Relaxed crystal structures

TaW3B2 (Fmm2), relaxed in r2SCAN:
{"group": "Fmm2", "cell": {"a": 4.809, "b": 7.932, "c": 7.904}, "sites": [["Ta", "4a", 0, 0, 0.17], ["W", "4a", 0, 0, 0.8277], ["W", "8c", 0, 0.3288, 0.0017], ["B", "8b", 0.25, 0.25, 0.2522]]}

TaRe3B2 (Fmm2), relaxed in r2SCAN:
{"group": "Fmm2", "cell": {"a": 4.684, "b": 7.851, "c": 7.802}, "sites": [["Ta", "4a", 0, 0, 0.17], ["Re", "4a", 0, 0, 0.8349], ["Re", "8c", 0, 0.3304, 0.0072], ["B", "8b", 0.25, 0.25, 0.2596]]}

TaW2ReB2 (Fmm2), relaxed in r2SCAN:
{"group": "Fmm2", "cell": {"a": 4.763, "b": 7.905, "c": 7.884}, "sites": [["Ta", "4a", 0, 0, 0.17], ["Re", "4a", 0, 0, 0.829], ["W", "8c", 0, 0.3296, 0.0052], ["B", "8b", 0.25, 0.25, 0.2555]]}

W3RuB2 (Fmm2), relaxed in r2SCAN:
{"group": "Fmm2", "cell": {"a": 4.674, "b": 7.842, "c": 7.801}, "sites": [["Ru", "4a", 0, 0, 0.17], ["W", "4a", 0, 0, 0.8309], ["W", "8c", 0, 0.3329, -0.0038], ["B", "8b", 0.25, 0.25, 0.246]]}

VW3B2 (Cm), relaxed in r2SCAN:
{"group": "Im", "cell": {"a": 5.51, "b": 4.693, "c": 5.494, "beta": 90.63}, "sites": [["V", "2a", 0.19, 0, 0.65], ["W", "2a", 0.3474, 0, 0.163], ["W", "2a", 0.8313, 0, 0.3215], ["W", "2a", 0.6697, 0, 0.8076], ["B", "4b", 0.009, 0.2141, -0.0177]]}

VW5B3 (Cm), relaxed in r2SCAN:
{"group": "Im", "cell": {"a": 5.532, "b": 14.126, "c": 5.521, "beta": 90.42}, "sites": [["W", "2a", 0.178, 0, 0.662], ["W", "2a", 0.3372, 0, 0.1736], ["W", "2a", 0.8188, 0, 0.3289], ["W", "2a", 0.6643, 0, 0.8211], ["V", "4b", 0.1792, 0.3333, 0.6625], ["W", "4b", 0.3362, 0.3328, 0.1743], ["W", "4b", 0.8242, 0.3313, 0.3344], ["W", "4b", 0.6611, 0.3329, 0.8199], ["B", "4b", -0.0019, 0.0747, -0.0017], ["B", "4b", -0.001, 0.2613, -0.0064], ["B", "4b", 0.0011, 0.4047, -0.0065]]}

VW4B3 (I4/mcm), relaxed in r2SCAN:
{"group": "I4/mcm", "cell": {"a": 5.8, "c": 10.83}, "sites": [["V", "4c", 0, 0, 0], ["W", "16l", 0.1691, 0.6691, 0.1435], ["B", "4a", 0, 0, 0.25], ["B", "8h", 0.3782, 0.8782, 0]]}

VW4B3 (P4/mbm), relaxed in r2SCAN:
{"group": "P4/mbm", "cell": {"a": 5.781, "c": 10.893}, "sites": [["W", "4g", 0.1763, 0.6763, 0], ["W", "8k", 0.1717, 0.6717, 0.2885], ["W", "4h", 0.335, 0.835, 0.5], ["V", "4e", 0, 0, 0.1481], ["B", "8k", 0.3831, 0.8831, 0.1454], ["B", "4e", 0, 0, 0.3939]]}

VW4B3 (Cmcm), relaxed in r2SCAN:
{"group": "Cmcm", "cell": {"a": 3.146, "b": 37.578, "c": 3.093}, "sites": [["V", "4c", 0, 0.0303, 0.25], ["W", "4c", 0, 0.4243, 0.25], ["W", "4c", 0, 0.6416, 0.25], ["W", "4c", 0, 0.8127, 0.25], ["W", "4c", 0, 0.7286, 0.25], ["B", "4c", 0, 0.4866, 0.25], ["B", "4c", 0, 0.0941, 0.25], ["B", "4c", 0, 0.8782, 0.25]]}
